Relaxed structures from a DFT study of Au on C's site in C (Fd-3m)

They can include metastable forms and reference structures, such as a clean host or a free molecule. Learned potentials proposed many of the starting structures, and made any amorphous part.

A periodic cell (AuC255, net moment 3 μB), relaxed in DD-r2SCAN (17.3% exact exchange):
256
Lattice="-7.0916 7.0916 7.0916 7.0916 -7.0916 7.0916 7.0916 7.0916 -7.0916" pbc="T T T"
C 6.201 6.203 -6.2
C 7.085 5.323 -5.318
C 5.317 7.091 -5.315
C 6.202 4.432 -4.431
C 4.432 6.205 -4.43
C 3.549 3.546 -3.544
C 7.088 3.546 -3.547
C 5.318 5.319 -3.546
C 3.551 7.097 -3.544
C 2.667 2.662 -2.656
C 4.434 4.432 -2.66
C 7.972 4.435 -2.663
C 2.671 6.218 -2.659
C 6.204 6.205 -2.662
C 4.434 7.98 -2.661
C 3.549 1.774 -1.772
C 7.088 1.772 -1.772
C 5.32 3.54 -1.778
C 8.86 3.545 -1.774
C 1.793 3.556 -1.762
C 3.551 5.323 -1.773
C 7.091 5.315 -1.779
C 1.776 7.098 -1.773
C 5.319 7.091 -1.776
C 3.545 8.866 -1.776
C 10.586 1.75 -1.722
C 2.664 0.89 -0.884
C 6.202 0.887 -0.886
C 4.434 2.659 -0.886
C 7.972 2.656 -0.884
C 2.67 4.438 -0.88
C 6.205 4.42 -0.899
C 0.892 6.217 -0.88
C 4.435 6.203 -0.892
C 2.656 7.981 -0.892
C 9.706 0.882 -0.842
C 0.93 2.664 -0.842
C -0.001 0.001 0.004
C 3.546 0.006 -0.004
C 7.085 0 0.004
C 10.627 -0.01 0.021
C 1.795 1.777 0.023
C 5.318 1.773 0
C 8.842 1.769 0.023
C 3.551 3.545 0.004
C 7.091 3.54 -0.004
C 0.01 3.556 0.021
C 1.777 5.323 0.005
C 5.322 5.296 -0.022
C -0.001 7.098 0.004
C 3.546 7.092 -0.004
C 1.75 8.868 -0.022
C 6.209 6.161 0.842
C 2.615 9.756 0.842
C 2.653 -0.875 0.881
C 6.201 -0.881 0.884
C 9.745 -0.892 0.898
C 0.888 0.89 0.892
C 4.432 0.889 0.887
C 7.965 0.886 0.899
C 11.52 0.883 0.895
C -0.884 2.662 0.895
C 2.671 2.659 0.899
C 6.204 2.657 0.887
C 9.748 2.656 0.892
C 0.892 4.438 0.898
C 4.435 4.427 0.884
C 7.983 4.421 0.881
C -0.887 6.218 0.899
C 2.662 6.208 0.889
C 0.88 7.981 0.884
C 4.434 7.98 0.872
C 0.874 11.53 0.881
C 5.341 7.041 1.722
C 3.494 8.887 1.722
C 3.535 -1.752 1.763
C 7.09 -1.769 1.774
C 10.637 -1.777 1.779
C 1.768 0.006 1.774
C 5.317 0.003 1.773
C 8.86 0 1.779
C 0 1.774 1.777
C 3.551 1.774 1.779
C 7.085 1.771 1.779
C 10.637 1.772 1.777
C -1.772 3.546 1.777
C 1.776 3.545 1.779
C 5.319 3.542 1.773
C 8.868 3.54 1.774
C -0.001 5.323 1.779
C 3.546 5.314 1.774
C 7.101 5.298 1.763
C -1.772 7.097 1.779
C 1.768 7.092 1.774
C -0.004 8.866 1.773
C -1.775 10.632 1.779
C 1.752 10.648 1.763
C 9.756 -2.657 2.663
C 2.615 -2.615 2.655
C 6.203 -2.645 2.661
C 0.873 -0.874 2.66
C 4.429 -0.879 2.657
C 7.98 -0.881 2.663
C -0.889 0.889 2.661
C 2.659 0.889 2.66
C 6.202 0.888 2.662
C 9.751 0.887 2.662
C -2.658 2.657 2.661
C 0.886 2.659 2.662
C 4.434 2.658 2.662
C 7.977 2.657 2.66
C -0.888 4.432 2.662
C 2.656 4.427 2.663
C 6.208 4.424 2.657
C -2.657 6.205 2.66
C 0.88 6.203 2.663
C 4.434 6.191 2.661
C -0.889 7.98 2.662
C 2.644 7.98 2.661
C -2.658 9.749 2.662
C 0.878 9.754 2.657
C 3.494 -3.495 3.524
C 1.75 -1.751 3.542
C 5.318 -1.763 3.546
C 8.886 -1.751 3.55
C -0.006 0.006 3.545
C 3.545 0.003 3.545
C 7.091 0.003 3.547
C -1.773 1.773 3.546
C 1.772 1.773 3.546
C 5.318 1.773 3.546
C 8.864 1.773 3.546
C -3.541 3.54 3.545
C -0.006 3.54 3.547
C 3.545 3.542 3.547
C 7.091 3.542 3.545
C -1.773 5.319 3.546
C 1.75 5.296 3.55
C 5.318 5.309 3.546
C -3.543 7.091 3.545
C -0.004 7.091 3.547
C -1.773 8.864 3.546
C 1.763 8.864 3.546
C 7.142 -3.495 3.568
C 3.494 7.041 3.568
C 4.434 -2.645 4.431
C 8.022 -2.615 4.437
C 2.656 -0.881 4.429
C 6.208 -0.879 4.435
C 0.886 0.887 4.43
C 4.434 0.888 4.43
C 7.977 0.889 4.432
C -0.889 2.657 4.431
C 2.659 2.657 4.432
C 6.202 2.658 4.43
C 9.751 2.659 4.43
C -2.659 4.432 4.43
C 0.873 4.42 4.432
C 4.429 4.424 4.435
C 7.98 4.427 4.429
C -4.427 6.203 4.429
C -0.889 6.205 4.432
C 2.615 6.161 4.437
C 6.203 6.191 4.431
C -2.658 7.98 4.43
C 0.878 7.975 4.435
C -0.889 9.749 4.43
C 2.644 9.749 4.431
C 6.414 -4.223 4.641
C 4.223 7.769 4.641
C 3.546 -1.769 5.318
C 7.101 -1.752 5.329
C 1.776 0 5.313
C 5.319 0.003 5.319
C 0 1.772 5.315
C 3.551 1.771 5.313
C 7.085 1.774 5.313
C -1.775 3.546 5.315
C 1.768 3.54 5.318
C 5.317 3.542 5.319
C 8.86 3.545 5.313
C -3.546 5.323 5.313
C -0.007 5.315 5.318
C 3.535 5.298 5.329
C 7.09 5.314 5.318
C -5.315 7.092 5.318
C -1.775 7.097 5.313
C 1.752 7.081 5.329
C 7.142 -5.296 5.37
C 5.341 -3.495 5.37
C 5.296 7.04 5.37
C 6.203 -6.203 6.22
C 4.434 -4.434 6.22
C 2.662 -2.662 6.203
C 6.209 -2.615 6.25
C 0.892 -0.892 6.194
C 4.435 -0.881 6.208
C -0.884 0.883 6.197
C 2.671 0.886 6.193
C 6.204 0.889 6.205
C -2.663 2.662 6.197
C 0.888 2.656 6.2
C 4.432 2.657 6.205
C 7.965 2.659 6.193
C -4.439 4.438 6.194
C -0.891 4.435 6.2
C 2.653 4.421 6.211
C 6.201 4.427 6.208
C -2.66 6.218 6.193
C 0.874 6.199 6.211
C 4.427 6.161 6.25
C 5.318 -5.319 7.101
C 3.546 -3.547 7.096
C 1.777 -1.778 7.087
C 5.322 -1.751 7.114
C 0.01 -0.01 7.071
C 3.551 0 7.088
C -1.773 1.773 7.082
C 1.795 1.769 7.069
C 5.318 1.773 7.092
C -0.001 3.545 7.088
C 3.546 3.54 7.096
C 7.085 3.545 7.088
C -3.557 3.556 7.071
C -5.324 5.323 7.087
C -1.777 5.341 7.069
C 1.768 5.314 7.096
C 5.314 5.296 7.114
C 0.93 0.882 7.934
C -2.665 4.476 7.934
C 4.435 -2.657 7.984
C 2.67 -0.892 7.972
C 4.434 0.887 7.978
C -0.889 2.657 7.964
C 2.664 2.656 7.976
C 6.202 2.659 7.978
C 0.883 4.429 7.981
C 4.432 4.42 7.991
C 0.05 1.75 8.814
C -1.796 3.597 8.814
C 3.551 -1.777 8.865
C 1.793 -0.01 8.854
C 3.549 1.772 8.864
C 1.777 3.545 8.866
C -0.678 0.677 9.542
C -2.869 2.868 9.542
C 0.93 -0.931 9.747
C 2.667 0.883 9.748
C 2.671 -2.672 9.751
C 0.9 2.657 9.753
C 1.795 -1.795 10.634
C 0.05 -0.051 10.615
Au -1.773 1.773 10.638
C 1.782 1.773 10.638
C 0.9 0.888 11.522
C 0.883 -0.884 13.294

A periodic cell (AuC255, charge -1, net moment 2 μB), relaxed in DD-r2SCAN (17.3% exact exchange):
256
Lattice="-7.0916 7.0916 7.0916 7.0916 -7.0916 7.0916 7.0916 7.0916 -7.0916" pbc="T T T"
C 6.201 6.204 -6.201
C 7.084 5.324 -5.319
C 5.316 7.092 -5.316
C 6.202 4.433 -4.432
C 4.432 6.205 -4.43
C 3.547 3.545 -3.545
C 7.087 3.546 -3.547
C 5.317 5.319 -3.546
C 3.55 7.096 -3.544
C 2.663 2.661 -2.658
C 9.734 2.663 -2.656
C 4.433 4.431 -2.661
C 7.97 4.436 -2.663
C 2.669 6.216 -2.66
C 6.203 6.205 -2.662
C 4.434 7.979 -2.66
C 2.66 9.749 -2.66
C 3.547 1.773 -1.773
C 7.087 1.771 -1.772
C 5.319 3.537 -1.782
C 8.857 3.546 -1.772
C 1.788 3.554 -1.764
C 3.55 5.322 -1.774
C 7.09 5.314 -1.781
C 1.776 7.097 -1.772
C 5.319 7.091 -1.776
C 3.546 8.865 -1.774
C 10.579 1.755 -1.715
C 2.662 0.889 -0.885
C 6.201 0.886 -0.886
C 4.433 2.657 -0.888
C 7.97 2.656 -0.882
C 2.667 4.437 -0.882
C 6.203 4.414 -0.904
C 0.891 6.216 -0.88
C 4.435 6.2 -0.893
C 2.658 7.98 -0.89
C 9.701 0.888 -0.837
C 0.922 2.663 -0.847
C -0.004 0.003 0.002
C 3.545 0.006 -0.003
C 7.084 0 0.006
C 10.625 -0.007 0.02
C 1.791 1.777 0.02
C 5.317 1.772 0
C 8.837 1.769 0.027
C 3.55 3.544 0.003
C 7.09 3.538 -0.005
C 0.007 3.558 0.02
C 1.777 5.324 0.005
C 5.324 5.287 -0.032
C 0 7.099 0.005
C 3.548 7.093 -0.002
C 1.753 8.869 -0.018
C 6.207 6.149 0.83
C 2.653 -0.876 0.882
C 6.201 -0.883 0.886
C 9.744 -0.891 0.898
C 0.887 0.89 0.891
C 4.432 0.888 0.887
C 7.962 0.887 0.902
C 11.52 0.885 0.894
C -0.885 2.663 0.894
C 2.669 2.659 0.897
C 6.203 2.656 0.887
C 9.747 2.656 0.894
C 0.891 4.438 0.898
C 4.435 4.426 0.882
C 7.984 4.418 0.881
C -0.887 6.22 0.902
C 2.663 6.209 0.89
C 0.882 7.982 0.886
C 4.439 7.976 0.877
C 2.62 9.754 0.85
C 0.875 11.53 0.882
C 5.359 7.028 1.709
C 3.501 8.89 1.737
C 3.534 -1.754 1.766
C 7.088 -1.771 1.776
C 10.636 -1.777 1.779
C 1.767 0.007 1.773
C 5.316 0.003 1.774
C 8.859 0 1.78
C -0.001 1.775 1.776
C 3.55 1.775 1.778
C 7.084 1.771 1.78
C 10.636 1.771 1.777
C -1.772 3.546 1.777
C 1.776 3.546 1.779
C 5.319 3.542 1.772
C 8.869 3.538 1.775
C 0 5.324 1.78
C 3.549 5.317 1.775
C 7.104 5.293 1.76
C -1.771 7.099 1.78
C 1.77 7.095 1.776
C -0.003 8.867 1.774
C -1.775 10.633 1.778
C 1.753 10.649 1.766
C 9.754 -2.658 2.662
C 2.611 -2.611 2.661
C 6.2 -2.648 2.664
C 0.871 -0.872 2.66
C 4.428 -0.879 2.658
C 7.978 -0.883 2.664
C -0.89 0.889 2.661
C 2.659 0.89 2.66
C 6.202 0.888 2.663
C 9.75 0.886 2.663
C -2.656 2.655 2.662
C 0.886 2.659 2.661
C 4.434 2.658 2.661
C 7.977 2.656 2.661
C -0.887 4.433 2.663
C 2.658 4.429 2.662
C 6.209 4.424 2.655
C -2.657 6.205 2.661
C 0.882 6.204 2.664
C 4.439 6.196 2.657
C -0.889 7.981 2.662
C 2.647 7.983 2.664
C -2.659 9.749 2.661
C 0.878 9.755 2.658
C 3.488 -3.489 3.529
C 5.316 -1.764 3.549
C 1.746 -1.747 3.542
C -0.008 0.007 3.544
C 3.545 0.004 3.544
C 7.091 0.003 3.548
C -1.773 1.772 3.546
C 1.773 1.774 3.545
C 5.319 1.773 3.545
C 8.864 1.772 3.547
C -3.537 3.537 3.545
C -0.005 3.541 3.548
C 3.546 3.544 3.546
C 7.092 3.542 3.545
C -1.773 5.319 3.547
C 5.32 5.313 3.544
C -3.543 7.091 3.545
C -0.003 7.092 3.548
Au 5.361 8.819 3.503
C -1.774 8.864 3.545
C 1.763 8.867 3.549
C 7.127 -3.502 3.572
C 8.883 -1.754 3.55
C 1.753 5.3 3.55
C 3.501 7.056 3.573
C 4.428 -2.643 4.436
C 8.014 -2.621 4.436
C 2.655 -0.879 4.429
C 6.206 -0.879 4.436
C 0.886 0.888 4.429
C 4.436 0.889 4.429
C 7.977 0.888 4.433
C -0.888 2.657 4.431
C 2.66 2.659 4.43
C 6.203 2.658 4.43
C -2.658 4.431 4.432
C 0.875 4.422 4.432
C 4.43 4.428 4.434
C 7.982 4.426 4.429
C -4.426 6.2 4.429
C -0.889 6.205 4.433
C 2.62 6.169 4.436
C 6.207 6.196 4.425
C -2.659 7.979 4.43
C 0.878 7.976 4.436
C -0.89 9.747 4.429
C 6.372 -4.224 4.642
C 4.221 7.811 4.643
C 3.545 -1.766 5.319
C 7.098 -1.753 5.331
C 1.778 0.001 5.311
C 5.32 0.004 5.319
C 0 1.772 5.315
C 3.555 1.772 5.31
C 7.086 1.775 5.314
C -1.774 3.545 5.317
C 1.769 3.541 5.317
C 5.318 3.544 5.318
C 8.861 3.544 5.315
C -3.545 5.322 5.315
C -0.006 5.315 5.319
C 3.537 5.303 5.327
C 7.089 5.317 5.316
C -5.317 7.093 5.316
C -1.775 7.096 5.314
C 1.753 7.085 5.331
C 7.127 -5.293 5.363
C 5.336 -3.489 5.376
C 5.292 7.056 5.363
C 6.2 -6.201 6.217
C 4.428 -4.429 6.222
C 2.66 -2.661 6.204
C 0.892 -0.893 6.191
C 4.435 -0.879 6.209
C -0.883 0.882 6.197
C 2.677 0.888 6.187
C 6.205 0.89 6.206
C -2.661 2.661 6.201
C 0.891 2.656 6.199
C 4.434 2.659 6.204
C 7.967 2.659 6.195
C -4.437 4.437 6.197
C -0.889 4.433 6.202
C 2.654 4.424 6.21
C 6.202 4.429 6.207
C -2.659 6.216 6.195
C 0.875 6.2 6.212
C 4.428 6.169 6.244
C 6.203 -2.611 6.254
C 5.315 -5.316 7.101
C 3.545 -3.545 7.099
C 1.777 -1.778 7.087
C 5.322 -1.747 7.118
C 0.013 -0.013 7.066
C 3.554 0.001 7.087
C -1.771 1.771 7.086
C 1.805 1.767 7.06
C 5.319 1.774 7.092
C -0.002 3.543 7.089
C 3.547 3.541 7.095
C 7.085 3.546 7.088
C -3.555 3.554 7.076
C -5.324 5.324 7.087
C -1.778 5.338 7.073
C 1.767 5.314 7.097
C 5.314 5.3 7.111
C 0.943 0.885 7.921
C -2.663 4.471 7.942
C 4.435 -2.656 7.986
C 2.673 -0.893 7.972
C 4.435 0.888 7.979
C -0.884 2.652 7.969
C 2.666 2.656 7.973
C 6.203 2.659 7.979
C 0.883 4.428 7.982
C 4.432 4.422 7.989
C 0.064 1.733 8.8
C -1.799 3.589 8.828
C 3.553 -1.778 8.866
C 1.798 -0.013 8.851
C 3.549 1.772 8.864
C 1.775 3.543 8.866
C -0.639 0.64 9.503
C -2.869 2.868 9.584
C 0.942 -0.943 9.749
C 2.667 0.882 9.747
C 0.896 2.652 9.748
C 2.677 -2.677 9.753
C 1.804 -1.805 10.632
C 0.064 -0.064 10.597
C 1.778 1.771 10.636
C 0.895 0.884 11.516
C 0.883 -0.883 13.293

A periodic cell (AuC255, charge +1, net moment 2 μB), relaxed in r2SCAN:
256
Lattice="-7.1201 7.1201 7.1201 7.1201 -7.1201 7.1201 7.1201 7.1201 -7.1201" pbc="T T T"
C 6.226 6.227 -6.223
C 7.113 5.343 -5.339
C 5.338 7.119 -5.335
C 6.227 4.449 -4.448
C 4.45 6.23 -4.446
C 3.564 3.561 -3.557
C 7.116 3.56 -3.561
C 5.34 5.34 -3.559
C 3.566 7.126 -3.558
C 2.68 2.675 -2.665
C 4.453 4.451 -2.669
C 8.005 4.451 -2.673
C 2.683 6.244 -2.669
C 6.229 6.23 -2.672
C 4.451 8.013 -2.672
C 3.564 1.782 -1.778
C 7.116 1.779 -1.779
C 1.805 3.573 -1.767
C 5.341 3.557 -1.782
C 8.897 3.558 -1.781
C 3.567 5.345 -1.779
C 7.119 5.337 -1.784
C 1.783 7.127 -1.781
C 5.34 7.12 -1.783
C 3.558 8.902 -1.785
C 10.635 1.755 -1.735
C 2.676 0.895 -0.886
C 6.227 0.891 -0.89
C 4.453 2.671 -0.888
C 8.005 2.666 -0.889
C 6.231 4.442 -0.897
C 2.683 4.457 -0.882
C 0.896 6.243 -0.883
C 4.453 6.23 -0.894
C 2.666 8.015 -0.897
C 9.749 0.876 -0.85
C 0.941 2.677 -0.84
C -0.001 -0.001 0.006
C 3.56 0.007 -0.004
C 7.113 0.001 0.003
C 10.67 -0.014 0.023
C 1.804 1.783 0.025
C 5.34 1.781 0.001
C 8.881 1.776 0.018
C 0.013 3.569 0.023
C 3.567 3.56 0.006
C 7.119 3.556 -0.002
C 1.784 5.345 0.005
C 5.34 5.327 -0.013
C -0.002 7.126 0.003
C 3.558 7.121 -0.005
C 1.754 8.903 -0.025
C 2.619 9.797 0.839
C 2.663 -0.878 0.883
C 6.226 -0.883 0.887
C 9.783 -0.897 0.903
C 0.892 0.893 0.897
C 4.45 0.893 0.891
C 7.999 0.889 0.9
C 11.566 0.886 0.899
C -0.887 2.673 0.899
C 2.683 2.67 0.905
C 6.229 2.668 0.891
C 9.788 2.666 0.894
C 4.453 4.446 0.891
C 8.015 4.441 0.885
C 0.896 4.456 0.903
C -0.891 6.24 0.9
C 2.671 6.233 0.893
C 6.238 6.198 0.858
C 0.882 8.013 0.887
C 4.445 8.016 0.871
C 0.876 11.576 0.883
C 5.346 7.087 1.747
C 3.503 8.921 1.718
C 3.55 -1.758 1.767
C 7.12 -1.774 1.78
C 10.68 -1.785 1.787
C 1.776 0.005 1.781
C 5.338 0.004 1.779
C 8.896 0.001 1.786
C 0 1.781 1.785
C 3.566 1.781 1.787
C 7.115 1.779 1.785
C 10.679 1.779 1.784
C -1.78 3.56 1.784
C 1.783 3.559 1.787
C 5.34 3.557 1.781
C 8.902 3.556 1.78
C -0.002 5.343 1.786
C 3.558 5.334 1.781
C 7.126 5.325 1.773
C -1.78 7.124 1.785
C 1.773 7.119 1.78
C -0.006 8.901 1.779
C -1.782 10.673 1.787
C 1.757 10.689 1.767
C 6.229 -2.652 2.671
C 9.796 -2.667 2.675
C 2.629 -2.63 2.657
C 0.879 -0.88 2.67
C 4.446 -0.881 2.666
C 8.012 -0.883 2.674
C -0.893 0.892 2.672
C 2.669 0.892 2.672
C 6.227 0.892 2.672
C 9.789 0.891 2.673
C -2.67 2.669 2.671
C 0.889 2.669 2.674
C 4.451 2.668 2.674
C 8.009 2.668 2.67
C -0.892 4.449 2.673
C 2.666 4.443 2.675
C 6.231 4.442 2.669
C -2.669 6.23 2.67
C 0.882 6.227 2.674
C 4.445 6.21 2.676
C -0.893 8.012 2.672
C 2.651 8.01 2.671
C -2.669 9.788 2.674
C 0.88 9.793 2.666
C 3.515 -3.516 3.535
C 7.181 -3.504 3.581
C 1.761 -1.762 3.557
C 5.341 -1.769 3.558
C 8.924 -1.755 3.564
C -0.005 0.004 3.56
C 3.559 0.003 3.56
C 7.12 0.004 3.561
C -1.782 1.78 3.56
C 1.779 1.779 3.561
C 5.339 1.78 3.561
C 8.899 1.781 3.56
C -3.559 3.557 3.559
C -0.008 3.553 3.562
C 3.558 3.554 3.563
C 7.119 3.557 3.559
C -1.782 5.34 3.56
C 1.754 5.314 3.564
C 5.337 5.327 3.562
C -3.558 7.12 3.559
C -0.006 7.119 3.561
C 3.503 7.058 3.581
C -1.781 8.9 3.561
C 1.768 8.898 3.558
C 4.455 -2.656 4.444
C 2.668 -0.886 4.447
C 0.889 0.89 4.449
C 4.45 0.891 4.449
C 8.009 0.893 4.449
C -0.894 2.668 4.448
C 6.226 2.668 4.448
C 9.788 2.671 4.446
C 8.009 4.446 4.447
C -2.672 4.451 4.446
C -4.447 6.23 4.447
C -0.894 6.23 4.449
C -2.669 8.013 4.448
C -0.892 9.789 4.449
C 2.655 9.784 4.444
C 8.061 -2.62 4.458
C 6.233 -0.881 4.453
C 2.668 2.666 4.451
C 0.875 4.436 4.451
C 4.444 4.438 4.455
C 2.619 6.178 4.458
C 6.223 6.21 4.454
C 0.88 8.006 4.453
C 6.474 -4.245 4.656
C 4.243 7.765 4.656
C 3.561 -1.778 5.339
C 7.133 -1.758 5.35
C 1.782 0 5.336
C 5.34 0.003 5.341
C -0.001 1.778 5.337
C 3.562 1.778 5.338
C 7.112 1.781 5.334
C -1.783 3.561 5.335
C 1.774 3.552 5.341
C 5.337 3.554 5.342
C 8.894 3.56 5.333
C -3.562 5.345 5.333
C -0.008 5.336 5.339
C 7.118 5.334 5.341
C -5.335 7.121 5.341
C -1.782 7.126 5.334
C 1.757 7.106 5.35
C 7.181 -5.319 5.397
C 5.364 -3.516 5.385
C 3.546 5.314 5.353
C 5.318 7.058 5.397
C 6.229 -6.23 6.248
C 4.455 -4.457 6.245
C 2.673 -2.674 6.226
C 0.894 -0.896 6.221
C 4.453 -0.886 6.232
C -0.889 0.888 6.222
C 2.676 0.888 6.223
C 6.228 0.892 6.23
C -2.676 2.675 6.219
C 0.889 2.666 6.226
C 4.448 2.666 6.232
C 7.995 2.67 6.216
C 2.661 4.435 6.238
C 6.224 4.443 6.234
C -4.459 4.457 6.216
C -0.896 4.453 6.223
C -2.672 6.244 6.216
C 0.876 6.223 6.237
C 6.243 -2.63 6.27
C 4.442 6.178 6.28
C 5.341 -5.343 7.132
C 3.561 -3.562 7.123
C 1.783 -1.784 7.116
C 5.343 -1.762 7.139
C 0.006 -0.007 7.105
C 3.563 0 7.118
C -1.783 1.782 7.108
C 1.792 1.778 7.107
C 5.338 1.779 7.121
C -3.574 3.572 7.095
C -0.002 3.561 7.115
C 3.558 3.552 7.126
C 7.112 3.559 7.116
C -5.346 5.345 7.115
C 1.774 5.335 7.125
C 5.335 5.314 7.145
C -1.785 5.365 7.095
C 4.453 -2.669 8.014
C 2.678 -0.896 8.005
C 0.921 0.881 7.978
C 4.451 0.89 8.011
C -0.897 2.673 7.991
C 2.673 2.666 8.011
C 6.226 2.669 8.011
C 0.886 4.448 8.013
C 4.449 4.436 8.025
C -2.678 4.5 7.959
C -1.802 3.616 8.838
C 3.563 -1.783 8.9
C 1.794 -0.007 8.893
C 0.032 1.773 8.867
C 3.562 1.778 8.901
C 1.785 3.561 8.901
C -2.877 2.875 9.545
C -0.728 0.727 9.627
C 2.676 -2.678 9.789
C 0.921 -0.922 9.781
C 2.677 0.888 9.789
C 0.908 2.673 9.797
C 1.792 -1.793 10.679
C 0.032 -0.033 10.674
Au -1.821 1.82 10.72
C 1.792 1.782 10.682
C 0.908 0.896 11.574
C 0.886 -0.887 13.348
